Relaxed structures from a DFT study of these cases:
- the reaction Ru(PhEt)(Et-chd) → Ru(PhEt)* + Et-chd (Ru(PhEt)(Et-chd) = (1-ethyl-1,4-cyclohexadiene)(ethylbenzene)ruthenium) on amorphous Si3N4 with 4.3 NH2 and 4.3 NH per nm²
- the reaction N-H* + Ru(PhEt)(Et-chd) → N-Ru(Et-chd)(PhEt·H)* (Ru(PhEt)(Et-chd) = (1-ethyl-1,4-cyclohexadiene)(ethylbenzene)ruthenium) on amorphous Si3N4 with 4.3 NH2 and 4.3 NH per nm²
- the reaction N-H* + Ru(PhEt)(Et-chd) → N-Ru(PhEt)(Et-chd·H)* (Ru(PhEt)(Et-chd) = (1-ethyl-1,4-cyclohexadiene)(ethylbenzene)ruthenium) on amorphous Si3N4 with 4.3 NH2 and 4.3 NH per nm²
- (1-ethyl-1,4-cyclohexadiene)(ethylbenzene)ruthenium adsorbed on amorphous Si3N4 with 4.3 NH2 and 4.3 NH per nm²

They can include metastable forms and reference structures, such as a clean host or a free molecule. Learned potentials proposed many of the starting structures, and made any amorphous part.

A slab (H28N46Si31), relaxed in r2SCAN+rVV10 with the first 39 atoms held:
105
Lattice="10.7284 0 0 0.5929 10.8538 0 0 0 32.5" pbc="T T F"
H 2.188 4.547 6
H 5.754 2.33 6.18
H 10.494 4.26 6.169
H 3.997 7.335 6.398
H 6.981 8.052 6.418
H 3.483 2.948 6.589
H 6.258 10.457 6.727
H 5.228 4.857 6.786
Si 1.007 4.577 6.898
H 1.956 8.568 7.009
H 10.335 1.802 7.178
N 3.734 6.919 7.282
Si 5.192 1.867 7.478
N 3.711 2.662 7.536
N 8.811 6.255 7.483
H 2.967 10.382 7.474
N 5.474 0.144 7.553
H 8.732 0.883 7.606
H 11.187 8.915 7.608
N 0.959 6.191 7.706
Si 7.428 7.489 7.714
N 8.138 0.096 7.828
Si 4.791 5.75 7.882
Si 2.231 7.385 7.867
N 10.335 8.553 8.019
N 1.193 3.546 8.276
Si 10.277 6.88 8.401
N 3.258 10.443 8.433
Si 10.619 2.414 8.501
N 6.178 6.615 8.522
Si 6.696 0.455 8.708
N 6.376 2.135 8.84
Si 2.89 3.426 8.774
Si 9.291 9.658 8.783
Si 8.696 4.949 8.914
N 7.897 8.588 8.904
N 9.094 3.268 8.985
N 3.942 4.812 9.137
N 2.371 7.853 9.543
Si 2.261 0.794 9.615
N 0.539 1.137 9.561
Si 3.485 9.26 9.628
Si 7.496 3.029 9.837
N 9.803 5.959 9.787
N 7.274 4.74 9.891
N 3.076 2.26 9.996
N 4.979 8.625 9.998
Si 6.638 8.916 10.038
Si 6.423 6.198 10.215
N 7.101 10.53 10.343
N 9.644 10.519 10.315
Si 3.916 5.098 10.822
N 3.425 10.558 10.807
Si 10.524 0.267 10.897
Si 1.962 7.069 11.1
N 7.036 7.588 11.097
N 5.012 6.283 11.248
N 2.291 5.347 11.266
Si 10.04 5.742 11.449
N 7.788 2.459 11.458
Si 8.423 10.338 11.51
Si 3.653 2.448 11.62
N 4.631 3.793 11.595
Si 4.7 7.944 11.614
N 0.963 9.682 11.611
N 10.53 4.112 11.831
N 11.109 7.056 11.759
N 3.033 7.994 12.14
N 4.741 1.269 12.238
N 10.479 1.354 12.269
Si 9.435 2.774 12.274
Si 4.378 10.705 12.261
Si 1.469 4.262 12.396
Si 10.636 8.576 12.422
N 8.957 8.863 12.375
Si 6.448 1.775 12.54
H 5.079 4.025 12.475
N 8.729 6.023 12.513
Si 7.919 7.507 12.541
N 2.223 2.694 12.58
N 5.261 9.277 12.586
Si 2.144 9.367 12.837
N 7.383 0.39 12.898
Si 1.269 1.397 13.223
H 8.583 5.321 13.229
N 2.944 10.831 13.315
H 5.771 9.121 13.449
H 7.847 10.671 13.719
N 6.193 2.858 13.838
N 9.004 3.199 13.908
N 0.859 8.815 13.876
N 1.613 4.977 13.955
N 7.032 7.635 14.032
H 1.286 5.926 14.068
H 6.91 3.471 14.191
H 6.374 6.893 14.238
H 8.564 2.438 14.415
H 5.363 2.794 14.404
H 9.851 3.429 14.419
H 0.966 8.147 14.625
H 1.361 4.4 14.746
N 0.785 1.827 14.832
H 7.621 7.773 14.844
H 10.741 1.268 15.174
H 1.546 1.726 15.494

A slab (C16H50N46RuSi31, net moment 2 μB), relaxed in r2SCAN+rVV10 with the first 39 atoms held:
144
Lattice="10.7284 0 0 0.5929 10.8538 0 0 0 32.5" pbc="T T F"
H 2.188 4.547 6
H 5.754 2.33 6.18
H 10.494 4.26 6.169
H 3.997 7.335 6.398
H 6.981 8.052 6.418
H 3.483 2.948 6.589
H 6.258 10.457 6.727
H 5.228 4.858 6.786
Si 1.007 4.578 6.898
H 1.956 8.568 7.009
H 10.335 1.802 7.178
N 3.734 6.919 7.282
Si 5.192 1.868 7.478
N 3.711 2.662 7.536
N 8.811 6.255 7.483
H 2.967 10.382 7.474
N 5.474 0.144 7.553
H 8.732 0.884 7.606
H 11.187 8.916 7.608
N 0.959 6.191 7.706
Si 7.428 7.49 7.714
N 8.138 0.096 7.828
Si 4.791 5.75 7.882
Si 2.231 7.385 7.867
N 10.335 8.554 8.019
N 1.193 3.546 8.276
Si 10.277 6.88 8.401
N 3.258 10.443 8.433
Si 10.619 2.415 8.501
N 6.178 6.616 8.522
Si 6.696 0.455 8.708
N 6.376 2.136 8.84
Si 2.89 3.427 8.774
Si 9.291 9.658 8.783
Si 8.696 4.95 8.914
N 7.897 8.588 8.904
N 9.094 3.269 8.985
N 3.942 4.813 9.137
N 2.371 7.853 9.543
Si 2.267 0.795 9.615
N 0.548 1.143 9.559
Si 3.488 9.26 9.632
Si 7.495 3.029 9.836
N 9.797 5.967 9.785
N 7.279 4.744 9.899
N 3.075 2.266 10.001
N 4.985 8.624 9.988
Si 6.64 8.924 10.039
Si 6.428 6.205 10.22
N 7.111 10.534 10.342
N 9.657 10.54 10.299
Si 3.93 5.089 10.827
N 3.434 10.562 10.805
Si 10.537 0.271 10.892
Si 1.98 7.072 11.112
N 7.016 7.606 11.125
N 5.016 6.279 11.247
N 2.319 5.346 11.327
N 7.788 2.444 11.446
Si 10.032 5.748 11.443
Si 8.446 10.344 11.495
Si 3.662 2.447 11.62
N 4.661 3.779 11.579
Si 4.726 7.947 11.612
N 0.977 9.687 11.604
N 10.518 4.11 11.803
N 0.395 7.04 11.761
N 3.052 8.013 12.12
N 4.742 1.261 12.231
N 10.494 1.361 12.266
Si 9.428 2.765 12.264
N 8.998 8.867 12.319
Si 4.376 10.705 12.267
Si 1.443 4.251 12.385
Si 10.664 8.572 12.415
Si 6.451 1.757 12.533
H 5.1 4.021 12.459
N 8.735 6.039 12.524
N 2.241 2.718 12.6
Si 7.947 7.54 12.551
N 5.247 9.278 12.605
Si 2.152 9.368 12.836
N 7.389 0.375 12.888
Si 1.275 1.407 13.233
H 8.541 5.315 13.21
N 2.94 10.843 13.313
H 5.922 9.177 13.359
H 7.886 10.674 13.726
N 6.181 2.797 13.858
N 8.955 3.209 13.866
N 0.881 8.784 13.872
N 1.271 4.874 14.049
H 5.243 5.389 14.143
H 0.49 5.528 14.086
N 7.181 7.824 14.069
H 6.814 3.522 14.153
H 5.269 2.831 14.281
H 8.452 2.501 14.387
H 4.421 7.741 14.406
H 9.725 3.506 14.452
H 6.55 7.154 14.493
H 1.056 8.044 14.549
H 0.987 4.053 14.6
N 0.788 1.869 14.829
H 7.834 8.141 14.774
C 4.789 5.702 15.078
H 10.727 1.35 15.194
C 4.314 7.032 15.217
H 1.541 1.818 15.507
H 9.667 6.784 15.514
Ru 2.575 5.735 15.63
H 2.812 9.285 15.688
H 7.62 5.293 15.925
H 4.924 3.746 16.044
H 5.242 9.723 16.023
C 4.586 4.771 16.128
H 7.259 3.022 16.332
C 3.682 7.467 16.417
C 8.53 5.275 16.524
C 9.35 6.525 16.54
C 3.311 8.915 16.587
H 8.723 7.377 16.849
C 4.54 9.786 16.859
H 8.549 2.058 17.043
H 4.258 10.835 16.98
C 7.938 2.96 17.185
C 8.829 4.169 17.207
C 3.922 5.179 17.312
C 10.546 6.433 17.428
H 2.594 9.011 17.408
C 3.499 6.525 17.465
H 0.452 7.311 17.499
H 10.698 3.257 17.683
H 5.062 9.463 17.762
C 10.061 4.074 18.06
H 3.752 4.464 18.108
C 10.855 5.337 18.118
H 6.474 1.917 18.407
H 3.001 6.836 18.377
C 7.108 2.804 18.463
H 6.467 3.677 18.6
H 1.017 5.328 18.737
H 9.789 3.756 19.076
H 7.74 2.705 19.347

A slab (C8H38N46RuSi31, net moment 2 μB), relaxed in r2SCAN+rVV10 with the first 39 atoms held:
124
Lattice="10.7284 0 0 0.5929 10.8538 0 0 0 32.5" pbc="T T F"
H 2.188 4.547 6
H 5.754 2.33 6.18
H 10.494 4.26 6.169
H 3.997 7.335 6.398
H 6.981 8.052 6.418
H 3.483 2.948 6.589
H 6.258 10.457 6.727
H 5.228 4.858 6.786
Si 1.007 4.578 6.898
H 1.956 8.568 7.009
H 10.335 1.802 7.178
N 3.734 6.919 7.282
Si 5.192 1.868 7.478
N 3.711 2.662 7.536
N 8.811 6.255 7.483
H 2.967 10.382 7.474
N 5.474 0.144 7.553
H 8.732 0.884 7.606
H 11.187 8.916 7.608
N 0.959 6.191 7.706
Si 7.428 7.49 7.714
N 8.138 0.096 7.828
Si 4.791 5.75 7.882
Si 2.231 7.385 7.867
N 10.335 8.554 8.019
N 1.193 3.546 8.276
Si 10.277 6.88 8.401
N 3.258 10.443 8.433
Si 10.619 2.415 8.501
N 6.178 6.616 8.522
Si 6.696 0.455 8.708
N 6.376 2.136 8.84
Si 2.89 3.427 8.774
Si 9.291 9.658 8.783
Si 8.696 4.95 8.914
N 7.897 8.588 8.904
N 9.094 3.269 8.985
N 3.942 4.813 9.137
N 2.371 7.853 9.543
Si 2.268 0.795 9.615
N 0.548 1.143 9.558
Si 3.488 9.26 9.632
Si 7.495 3.03 9.837
N 9.797 5.967 9.784
N 7.278 4.744 9.897
N 3.075 2.266 10.002
N 4.985 8.624 9.99
Si 6.64 8.923 10.04
Si 6.427 6.205 10.22
N 7.109 10.534 10.342
N 9.655 10.54 10.302
Si 3.931 5.09 10.827
N 3.438 10.563 10.804
Si 10.537 0.269 10.892
Si 1.977 7.073 11.111
N 7.019 7.603 11.123
N 5.016 6.28 11.248
N 2.317 5.346 11.322
Si 10.031 5.748 11.439
N 7.786 2.452 11.453
Si 8.442 10.342 11.498
Si 3.664 2.449 11.621
N 4.661 3.781 11.581
Si 4.723 7.946 11.613
N 0.977 9.684 11.598
N 10.515 4.106 11.794
N 0.392 7.041 11.758
N 3.051 8.012 12.12
N 4.743 1.264 12.237
N 10.496 1.36 12.266
Si 9.427 2.764 12.266
N 8.992 8.866 12.325
Si 4.379 10.705 12.266
Si 1.439 4.249 12.373
Si 10.661 8.574 12.415
Si 6.452 1.762 12.541
H 5.107 4.014 12.461
N 8.733 6.033 12.518
N 2.241 2.72 12.6
Si 7.944 7.533 12.551
N 5.252 9.277 12.604
Si 2.15 9.367 12.836
N 7.389 0.377 12.89
Si 1.279 1.405 13.23
H 8.553 5.316 13.215
N 2.942 10.841 13.31
H 5.908 9.169 13.372
H 7.887 10.674 13.726
N 6.18 2.816 13.855
N 8.978 3.192 13.889
N 0.875 8.796 13.868
N 1.243 4.88 14.031
H 0.429 5.495 14.055
N 7.166 7.788 14.071
H 6.835 3.492 14.212
H 5.106 5.456 14.194
H 5.3 2.781 14.342
H 8.463 2.463 14.371
H 9.805 3.359 14.452
H 6.529 7.108 14.466
H 4.368 7.833 14.497
H 0.992 4.054 14.589
H 1.034 8.068 14.564
N 0.798 1.868 14.829
H 7.811 8.079 14.796
C 4.643 5.766 15.127
H 10.786 1.298 15.221
C 4.213 7.11 15.288
H 1.569 1.872 15.488
Ru 2.443 5.827 15.607
H 2.705 9.358 15.745
H 4.729 3.79 16.051
C 4.411 4.819 16.156
H 5.12 9.781 16.178
C 3.539 7.524 16.472
C 3.168 8.969 16.656
C 4.389 9.827 16.99
H 3.516 0.02 17.129
C 3.713 5.211 17.323
H 2.419 9.05 17.449
C 3.293 6.559 17.487
H 4.88 9.48 17.902
H 3.501 4.484 18.097
H 2.756 6.853 18.381
